Relaxed crystal structures

Sr6Si2O (P21/c), relaxed in r2SCAN:
{"group": "P2_1/c", "cell": {"a": 7.205, "b": 7.627, "c": 12.574, "beta": 124.84}, "sites": [["Sr", "4e", 0.1511, 0.0254, 0.2421], ["Sr", "4e", 0.2358, 0.7052, 0.0486], ["Sr", "4e", 0.3409, 0.1868, 0.0482], ["Si", "4e", 0.2692, 0.0672, 0.7503], ["O", "2a", 0, 0, 0]]}
